Relaxed structures from a DFT study of Ag on Ir's site at the 1/2⟨110⟩ 60° dislocation in Ir (Fm-3m)

They can include metastable forms and reference structures, such as a clean host or a free molecule. Learned potentials proposed many of the starting structures, and made any amorphous part.

The host alone in the dipole's cell (Ir630), relaxed in PBEsol:
630
Lattice="41.2196 0 -0.6772 1.2199 26.5685 0.7014 0 0 8.1259" pbc="T T T"
Ir 34.02 0.873 -0.262
Ir 29.19 1.041 -0.292
Ir 24.335 1.26 -0.314
Ir 38.848 0.854 -0.192
Ir 35.643 3.056 -0.194
Ir 30.854 3.17 -0.224
Ir 26.027 3.374 -0.24
Ir 32.51 5.323 -0.163
Ir 27.737 5.492 -0.171
Ir 22.819 5.698 -0.175
Ir 40.429 3.068 -0.131
Ir 37.247 5.254 -0.142
Ir 34.148 7.5 -0.118
Ir 38.822 7.468 -0.115
Ir 29.502 7.641 -0.12
Ir 24.939 7.871 -0.109
Ir 20.484 8.04 -0.073
Ir 35.734 9.694 -0.085
Ir 40.366 9.702 -0.111
Ir 31.114 9.809 -0.073
Ir 26.536 10.019 -0.053
Ir 37.292 11.902 -0.064
Ir 38.824 14.132 -0.053
Ir 40.341 16.378 -0.074
Ir 41.805 18.627 -0.056
Ir 16.011 7.983 0.024
Ir 21.997 10.23 -0.011
Ir 32.692 11.983 -0.032
Ir 28.118 12.182 -0.007
Ir 23.564 12.403 0.024
Ir 34.266 14.157 0.003
Ir 29.71 14.351 0.036
Ir 35.823 16.353 0.029
Ir 17.475 10.246 0.074
Ir 19.005 12.484 0.07
Ir 25.146 14.57 0.064
Ir 15.952 14.682 0.139
Ir 20.55 14.695 0.091
Ir 31.289 16.51 0.081
Ir 26.727 16.74 0.108
Ir 22.117 16.89 0.12
Ir 37.31 18.581 0.092
Ir 32.864 18.651 0.14
Ir 12.946 10.178 0.213
Ir 14.444 12.432 0.158
Ir 11.351 14.57 0.23
Ir 28.341 18.903 0.157
Ir 23.715 19.074 0.159
Ir 35.217 20.876 0.217
Ir 30.176 21.048 0.211
Ir 25.382 21.24 0.206
Ir 11.497 7.925 0.259
Ir 9.859 12.287 0.304
Ir 40.238 20.882 0.269
Ir 36.83 23.016 0.337
Ir 31.897 23.159 0.285
Ir 27.055 23.379 0.269
Ir 28.731 25.498 0.338
Ir 23.893 25.695 0.313
Ir 8.376 9.992 0.387
Ir 5.27 12.09 0.448
Ir 6.76 14.384 0.361
Ir 3.664 16.476 0.446
Ir 38.462 25.214 0.425
Ir 33.594 25.282 0.363
Ir 2.274 7.549 0.544
Ir 6.922 7.704 0.468
Ir 3.773 9.811 0.503
Ir 2.172 14.211 0.517
Ir 41.779 23.073 0.463
Ir 2.463 0.949 0.604
Ir 3.997 3.19 0.607
Ir 0.761 5.301 0.563
Ir 5.506 5.436 0.586
Ir 0.671 11.952 0.553
Ir 7.292 1.122 0.678
Ir 8.803 3.365 0.668
Ir 10.305 5.602 0.677
Ir 12.145 1.304 0.775
Ir 17.028 1.386 0.948
Ir 13.699 3.518 0.879
Ir 21.9 1.356 1.022
Ir 18.641 3.585 1.041
Ir 36.431 0.846 1.119
Ir 31.608 0.943 1.074
Ir 26.765 1.15 1.052
Ir 33.251 3.097 1.143
Ir 28.447 3.265 1.122
Ir 23.597 3.489 1.104
Ir 15.245 5.711 1.092
Ir 38.034 3.048 1.187
Ir 34.88 5.274 1.2
Ir 39.614 5.263 1.228
Ir 30.13 5.398 1.186
Ir 25.317 5.599 1.183
Ir 20.22 5.746 1.175
Ir 36.484 7.469 1.238
Ir 41.159 7.496 1.235
Ir 31.818 7.558 1.234
Ir 27.206 7.746 1.238
Ir 18.258 8.008 1.315
Ir 22.705 7.995 1.259
Ir 33.421 9.737 1.276
Ir 38.051 9.682 1.26
Ir 28.818 9.905 1.289
Ir 24.265 10.14 1.319
Ir 34.992 11.925 1.309
Ir 39.59 11.913 1.266
Ir 30.401 12.073 1.334
Ir 36.545 14.124 1.335
Ir 41.104 14.159 1.255
Ir 38.083 16.354 1.338
Ir 3.972 20.985 1.343
Ir 2.131 25.277 1.272
Ir 19.733 10.259 1.379
Ir 25.841 12.299 1.363
Ir 21.284 12.469 1.398
Ir 31.986 14.239 1.375
Ir 27.431 14.466 1.405
Ir 22.851 14.65 1.43
Ir 33.557 16.404 1.414
Ir 39.548 18.619 1.397
Ir 5.482 23.21 1.39
Ir 6.988 25.453 1.382
Ir 13.752 7.978 1.494
Ir 15.216 10.219 1.49
Ir 16.726 12.467 1.462
Ir 13.651 14.636 1.533
Ir 18.251 14.705 1.465
Ir 29.015 16.632 1.451
Ir 24.427 16.827 1.468
Ir 15.171 16.891 1.512
Ir 19.802 16.921 1.482
Ir 35.088 18.575 1.476
Ir 30.62 18.785 1.506
Ir 12.037 19.035 1.535
Ir 26.037 19 1.513
Ir 16.707 19.132 1.51
Ir 21.382 19.122 1.511
Ir 8.788 21.142 1.482
Ir 13.537 21.286 1.505
Ir 18.272 21.353 1.531
Ir 10.291 23.388 1.456
Ir 15.08 23.523 1.514
Ir 11.82 25.629 1.455
Ir 12.153 12.372 1.579
Ir 9.054 14.484 1.645
Ir 10.546 16.769 1.584
Ir 7.398 18.869 1.627
Ir 32.637 20.94 1.566
Ir 37.768 20.859 1.584
Ir 27.769 21.152 1.564
Ir 23.006 21.306 1.554
Ir 29.47 23.274 1.631
Ir 24.652 23.468 1.613
Ir 19.867 23.557 1.579
Ir 16.652 25.743 1.565
Ir 21.483 25.749 1.647
Ir 9.222 7.81 1.74
Ir 10.664 10.097 1.656
Ir 7.565 12.187 1.735
Ir 5.95 16.578 1.711
Ir 39.316 23.04 1.738
Ir 34.34 23.053 1.656
Ir 36.026 25.219 1.743
Ir 31.159 25.387 1.703
Ir 26.309 25.604 1.682
Ir 6.079 9.893 1.807
Ir 4.466 14.287 1.794
Ir 40.907 25.241 1.844
Ir 0.049 0.886 1.904
Ir 1.602 3.119 1.934
Ir 3.131 5.362 1.928
Ir 4.603 7.618 1.871
Ir 1.461 9.747 1.895
Ir 2.972 12.011 1.86
Ir 1.386 16.41 1.887
Ir 2.84 18.653 1.852
Ir 4.875 1.031 1.997
Ir 6.399 3.274 1.99
Ir 7.892 5.521 1.958
Ir 9.719 1.218 2.072
Ir 11.224 3.461 2.081
Ir 14.583 1.353 2.225
Ir 19.468 1.397 2.347
Ir 16.165 3.555 2.339
Ir 12.782 5.647 2.277
Ir 34.02 0.873 2.447
Ir 29.19 1.041 2.416
Ir 24.335 1.26 2.395
Ir 21.138 3.581 2.435
Ir 1.477 20.936 2.419
Ir 38.848 0.854 2.517
Ir 35.643 3.056 2.515
Ir 30.854 3.17 2.485
Ir 26.027 3.374 2.469
Ir 32.51 5.323 2.545
Ir 27.737 5.492 2.538
Ir 17.706 5.741 2.507
Ir 22.819 5.698 2.534
Ir 40.429 3.068 2.577
Ir 37.247 5.254 2.566
Ir 34.148 7.5 2.59
Ir 38.822 7.468 2.593
Ir 29.502 7.641 2.589
Ir 24.939 7.871 2.599
Ir 20.484 8.04 2.636
Ir 35.734 9.694 2.624
Ir 40.366 9.702 2.598
Ir 31.114 9.809 2.636
Ir 37.292 11.902 2.645
Ir 40.341 16.378 2.635
Ir 16.011 7.983 2.732
Ir 26.536 10.019 2.656
Ir 21.997 10.23 2.698
Ir 32.692 11.983 2.676
Ir 28.118 12.182 2.702
Ir 23.564 12.403 2.733
Ir 38.824 14.132 2.656
Ir 34.266 14.157 2.712
Ir 29.71 14.351 2.745
Ir 35.823 16.353 2.737
Ir 41.805 18.627 2.653
Ir 3.046 23.114 2.666
Ir 4.559 25.356 2.693
Ir 17.475 10.246 2.783
Ir 19.005 12.484 2.778
Ir 25.146 14.57 2.772
Ir 15.952 14.682 2.848
Ir 20.55 14.695 2.799
Ir 31.289 16.51 2.79
Ir 26.727 16.74 2.816
Ir 17.486 16.921 2.848
Ir 22.117 16.89 2.828
Ir 37.31 18.581 2.801
Ir 32.864 18.651 2.849
Ir 6.395 21.055 2.808
Ir 11.166 21.22 2.849
Ir 7.888 23.301 2.781
Ir 12.688 23.464 2.837
Ir 9.407 25.544 2.773
Ir 12.946 10.178 2.921
Ir 14.444 12.432 2.867
Ir 11.351 14.57 2.939
Ir 12.856 16.839 2.896
Ir 28.341 18.903 2.866
Ir 9.711 18.96 2.923
Ir 14.371 19.094 2.872
Ir 19.045 19.142 2.863
Ir 23.715 19.074 2.867
Ir 35.216 20.876 2.925
Ir 30.176 21.048 2.919
Ir 25.382 21.24 2.915
Ir 15.905 21.333 2.87
Ir 20.638 21.344 2.899
Ir 17.475 23.554 2.904
Ir 14.233 25.7 2.857
Ir 11.497 7.925 2.968
Ir 9.859 12.287 3.013
Ir 8.244 16.68 2.994
Ir 40.238 20.882 2.977
Ir 36.83 23.016 3.045
Ir 31.897 23.159 2.993
Ir 27.055 23.379 2.978
Ir 22.258 23.529 2.953
Ir 28.731 25.498 3.047
Ir 23.893 25.695 3.022
Ir 19.07 25.762 2.97
Ir 8.376 9.992 3.096
Ir 6.76 14.384 3.069
Ir 5.106 18.754 3.08
Ir 38.462 25.214 3.134
Ir 33.594 25.282 3.072
Ir 6.922 7.704 3.177
Ir 3.773 9.811 3.212
Ir 5.27 12.09 3.156
Ir 2.172 14.211 3.225
Ir 3.664 16.476 3.154
Ir 41.779 23.073 3.171
Ir 2.463 0.949 3.312
Ir 3.997 3.19 3.316
Ir 0.761 5.301 3.272
Ir 5.506 5.436 3.295
Ir 2.274 7.549 3.253
Ir 0.671 11.952 3.262
Ir 7.292 1.122 3.386
Ir 8.803 3.365 3.377
Ir 10.305 5.602 3.386
Ir 12.145 1.304 3.484
Ir 13.699 3.518 3.587
Ir 17.028 1.386 3.657
Ir 21.9 1.356 3.73
Ir 18.641 3.585 3.749
Ir 36.431 0.846 3.828
Ir 31.608 0.943 3.783
Ir 26.765 1.15 3.761
Ir 28.447 3.265 3.83
Ir 23.597 3.489 3.812
Ir 15.245 5.711 3.801
Ir 38.034 3.048 3.895
Ir 33.251 3.097 3.852
Ir 34.88 5.274 3.908
Ir 39.614 5.263 3.936
Ir 30.13 5.398 3.894
Ir 25.317 5.599 3.892
Ir 20.22 5.746 3.883
Ir 36.484 7.469 3.947
Ir 41.159 7.496 3.943
Ir 31.818 7.558 3.943
Ir 27.206 7.746 3.946
Ir 18.258 8.008 4.023
Ir 22.705 7.995 3.968
Ir 33.421 9.737 3.985
Ir 38.051 9.682 3.968
Ir 28.818 9.905 3.998
Ir 24.265 10.14 4.028
Ir 34.992 11.925 4.017
Ir 39.59 11.913 3.974
Ir 30.401 12.073 4.043
Ir 36.545 14.124 4.043
Ir 41.104 14.159 3.964
Ir 38.083 16.354 4.047
Ir 2.131 25.277 3.98
Ir 19.733 10.259 4.088
Ir 25.841 12.299 4.071
Ir 21.284 12.469 4.106
Ir 31.986 14.239 4.084
Ir 27.431 14.466 4.114
Ir 22.851 14.65 4.139
Ir 33.557 16.404 4.123
Ir 39.548 18.619 4.106
Ir 3.972 20.985 4.052
Ir 5.482 23.21 4.099
Ir 6.988 25.453 4.091
Ir 13.752 7.978 4.203
Ir 15.216 10.219 4.199
Ir 16.726 12.467 4.17
Ir 13.651 14.636 4.242
Ir 18.251 14.705 4.174
Ir 29.015 16.632 4.16
Ir 24.427 16.827 4.177
Ir 15.171 16.891 4.221
Ir 19.802 16.921 4.19
Ir 35.088 18.575 4.184
Ir 30.62 18.785 4.215
Ir 12.037 19.035 4.244
Ir 26.037 19 4.222
Ir 16.707 19.132 4.219
Ir 21.382 19.122 4.22
Ir 8.788 21.142 4.19
Ir 13.537 21.286 4.213
Ir 18.272 21.353 4.24
Ir 10.291 23.388 4.165
Ir 15.08 23.523 4.223
Ir 11.82 25.629 4.163
Ir 12.153 12.372 4.288
Ir 10.546 16.769 4.293
Ir 7.398 18.869 4.335
Ir 32.637 20.94 4.275
Ir 37.768 20.859 4.292
Ir 27.769 21.152 4.273
Ir 23.006 21.306 4.263
Ir 29.47 23.274 4.339
Ir 24.652 23.468 4.322
Ir 19.867 23.558 4.288
Ir 16.652 25.743 4.273
Ir 9.222 7.81 4.449
Ir 10.664 10.097 4.365
Ir 7.565 12.187 4.444
Ir 9.054 14.484 4.354
Ir 5.95 16.578 4.419
Ir 39.316 23.04 4.446
Ir 34.34 23.053 4.365
Ir 31.159 25.387 4.411
Ir 26.309 25.604 4.391
Ir 21.483 25.749 4.356
Ir 6.079 9.893 4.516
Ir 4.466 14.287 4.503
Ir 36.026 25.219 4.452
Ir 0.049 0.886 4.613
Ir 1.602 3.119 4.642
Ir 3.131 5.362 4.637
Ir 4.603 7.618 4.579
Ir 1.461 9.747 4.604
Ir 2.972 12.011 4.569
Ir 1.386 16.41 4.596
Ir 2.84 18.653 4.56
Ir 40.907 25.241 4.552
Ir 4.875 1.031 4.705
Ir 6.399 3.274 4.699
Ir 7.892 5.521 4.667
Ir 9.719 1.218 4.78
Ir 11.224 3.461 4.79
Ir 14.583 1.353 4.933
Ir 16.165 3.555 5.048
Ir 12.782 5.647 4.985
Ir 29.19 1.041 5.125
Ir 24.335 1.26 5.103
Ir 19.468 1.397 5.056
Ir 21.138 3.581 5.143
Ir 1.477 20.936 5.127
Ir 34.02 0.873 5.155
Ir 38.848 0.854 5.226
Ir 35.643 3.056 5.224
Ir 30.854 3.17 5.193
Ir 26.027 3.374 5.177
Ir 27.737 5.492 5.246
Ir 17.706 5.741 5.216
Ir 22.819 5.698 5.242
Ir 40.429 3.068 5.286
Ir 32.51 5.323 5.254
Ir 37.247 5.254 5.275
Ir 34.148 7.5 5.299
Ir 38.822 7.468 5.302
Ir 29.502 7.641 5.298
Ir 24.939 7.871 5.308
Ir 20.484 8.04 5.344
Ir 35.734 9.694 5.332
Ir 40.366 9.702 5.307
Ir 31.114 9.809 5.345
Ir 40.341 16.378 5.343
Ir 16.011 7.983 5.441
Ir 26.536 10.019 5.364
Ir 21.997 10.23 5.407
Ir 37.292 11.902 5.354
Ir 32.692 11.983 5.385
Ir 28.118 12.182 5.41
Ir 23.564 12.403 5.442
Ir 38.824 14.132 5.364
Ir 34.266 14.157 5.421
Ir 35.823 16.353 5.446
Ir 41.805 18.627 5.362
Ir 3.046 23.114 5.374
Ir 4.559 25.356 5.402
Ir 17.475 10.246 5.492
Ir 19.005 12.484 5.487
Ir 29.71 14.351 5.454
Ir 25.146 14.57 5.481
Ir 20.55 14.695 5.508
Ir 31.289 16.51 5.499
Ir 26.727 16.74 5.525
Ir 22.117 16.89 5.537
Ir 37.31 18.581 5.509
Ir 6.395 21.055 5.516
Ir 7.888 23.301 5.489
Ir 12.688 23.464 5.546
Ir 9.407 25.544 5.481
Ir 12.946 10.178 5.63
Ir 14.444 12.432 5.575
Ir 11.351 14.57 5.647
Ir 15.952 14.682 5.557
Ir 12.856 16.839 5.605
Ir 17.486 16.921 5.556
Ir 32.864 18.651 5.557
Ir 28.341 18.903 5.575
Ir 9.711 18.96 5.632
Ir 14.371 19.094 5.58
Ir 19.045 19.142 5.572
Ir 23.715 19.074 5.576
Ir 35.216 20.876 5.634
Ir 30.176 21.048 5.628
Ir 11.166 21.22 5.557
Ir 25.382 21.24 5.624
Ir 15.905 21.333 5.579
Ir 20.638 21.344 5.607
Ir 17.475 23.554 5.613
Ir 14.233 25.7 5.566
Ir 11.497 7.925 5.676
Ir 9.859 12.287 5.722
Ir 8.244 16.68 5.702
Ir 40.238 20.882 5.686
Ir 31.897 23.159 5.702
Ir 27.055 23.379 5.686
Ir 22.258 23.529 5.662
Ir 23.893 25.695 5.731
Ir 19.07 25.762 5.678
Ir 8.376 9.992 5.804
Ir 6.76 14.384 5.778
Ir 5.106 18.754 5.788
Ir 36.83 23.016 5.754
Ir 38.462 25.213 5.843
Ir 33.594 25.282 5.781
Ir 28.731 25.498 5.755
Ir 6.922 7.704 5.885
Ir 3.773 9.811 5.921
Ir 5.27 12.09 5.865
Ir 2.172 14.211 5.934
Ir 3.664 16.476 5.863
Ir 41.779 23.073 5.88
Ir 2.463 0.949 6.021
Ir 3.997 3.19 6.024
Ir 0.762 5.301 5.981
Ir 5.506 5.436 6.003
Ir 2.274 7.549 5.961
Ir 0.671 11.952 5.971
Ir 7.292 1.122 6.095
Ir 8.803 3.365 6.086
Ir 10.305 5.602 6.094
Ir 12.145 1.304 6.192
Ir 13.699 3.518 6.296
Ir 17.028 1.386 6.365
Ir 21.9 1.356 6.439
Ir 36.431 0.846 6.536
Ir 31.608 0.943 6.491
Ir 26.765 1.15 6.469
Ir 28.447 3.265 6.539
Ir 23.597 3.489 6.521
Ir 18.641 3.585 6.458
Ir 15.245 5.711 6.509
Ir 38.034 3.048 6.604
Ir 33.251 3.097 6.56
Ir 34.88 5.274 6.617
Ir 39.614 5.263 6.645
Ir 30.13 5.398 6.603
Ir 25.317 5.599 6.6
Ir 20.22 5.746 6.592
Ir 36.484 7.469 6.656
Ir 41.159 7.496 6.652
Ir 31.818 7.558 6.652
Ir 27.206 7.746 6.655
Ir 18.258 8.008 6.732
Ir 22.705 7.995 6.676
Ir 33.421 9.737 6.693
Ir 38.051 9.682 6.677
Ir 28.818 9.905 6.706
Ir 24.265 10.14 6.736
Ir 34.992 11.925 6.726
Ir 39.59 11.913 6.683
Ir 41.104 14.159 6.672
Ir 2.131 25.277 6.689
Ir 19.733 10.259 6.796
Ir 30.401 12.073 6.752
Ir 25.841 12.299 6.78
Ir 21.284 12.469 6.815
Ir 36.545 14.124 6.752
Ir 31.986 14.239 6.792
Ir 27.431 14.466 6.823
Ir 22.851 14.65 6.848
Ir 33.557 16.404 6.831
Ir 38.083 16.354 6.756
Ir 39.548 18.619 6.815
Ir 3.972 20.985 6.76
Ir 5.482 23.21 6.807
Ir 6.988 25.453 6.8
Ir 13.752 7.978 6.912
Ir 15.216 10.219 6.908
Ir 16.726 12.467 6.879
Ir 18.251 14.705 6.883
Ir 29.015 16.632 6.869
Ir 24.427 16.827 6.886
Ir 15.171 16.891 6.93
Ir 19.802 16.921 6.899
Ir 35.088 18.575 6.893
Ir 30.62 18.785 6.924
Ir 26.037 19 6.931
Ir 16.707 19.132 6.927
Ir 21.382 19.122 6.928
Ir 8.788 21.142 6.899
Ir 13.537 21.286 6.922
Ir 18.272 21.353 6.948
Ir 10.291 23.388 6.873
Ir 15.08 23.523 6.931
Ir 11.82 25.629 6.872
Ir 12.153 12.372 6.997
Ir 13.651 14.636 6.95
Ir 10.546 16.769 7.001
Ir 7.398 18.869 7.044
Ir 12.037 19.035 6.953
Ir 32.637 20.94 6.984
Ir 37.768 20.859 7.001
Ir 27.769 21.152 6.982
Ir 23.006 21.306 6.971
Ir 29.47 23.274 7.048
Ir 24.652 23.468 7.031
Ir 19.867 23.558 6.996
Ir 16.652 25.743 6.982
Ir 10.664 10.097 7.074
Ir 9.054 14.484 7.062
Ir 5.95 16.578 7.128
Ir 34.34 23.053 7.074
Ir 31.159 25.387 7.12
Ir 26.309 25.604 7.099
Ir 21.483 25.749 7.064
Ir 9.222 7.81 7.158
Ir 6.079 9.893 7.224
Ir 7.565 12.187 7.152
Ir 4.466 14.287 7.212
Ir 39.316 23.04 7.155
Ir 36.026 25.219 7.16
Ir 0.049 0.886 7.322
Ir 3.131 5.362 7.345
Ir 4.603 7.618 7.288
Ir 1.461 9.747 7.312
Ir 2.972 12.011 7.277
Ir 1.386 16.41 7.304
Ir 2.84 18.653 7.269
Ir 40.907 25.241 7.261
Ir 4.875 1.031 7.414
Ir 1.602 3.119 7.351
Ir 6.399 3.274 7.407
Ir 7.892 5.521 7.376
Ir 9.719 1.218 7.489
Ir 11.224 3.461 7.498
Ir 14.583 1.353 7.642
Ir 12.782 5.647 7.694
Ir 19.468 1.397 7.765
Ir 16.165 3.555 7.757
Ir 1.477 20.936 7.836
Ir 21.138 3.581 7.852
Ir 17.706 5.741 7.924
Ir 3.046 23.114 8.083
Ir 4.559 25.356 8.111
Ir 6.395 21.055 8.225
Ir 7.888 23.301 8.198
Ir 9.407 25.544 8.19
Ir 12.856 16.839 8.314
Ir 17.486 16.921 8.265
Ir 9.711 18.96 8.34
Ir 14.371 19.094 8.289
Ir 19.045 19.142 8.281
Ir 11.166 21.22 8.266
Ir 15.905 21.333 8.288
Ir 20.638 21.344 8.316
Ir 12.688 23.464 8.255
Ir 17.475 23.554 8.322
Ir 14.233 25.7 8.274
Ir 8.244 16.68 8.411
Ir 22.258 23.529 8.371
Ir 19.07 25.762 8.387
Ir 5.106 18.754 8.497
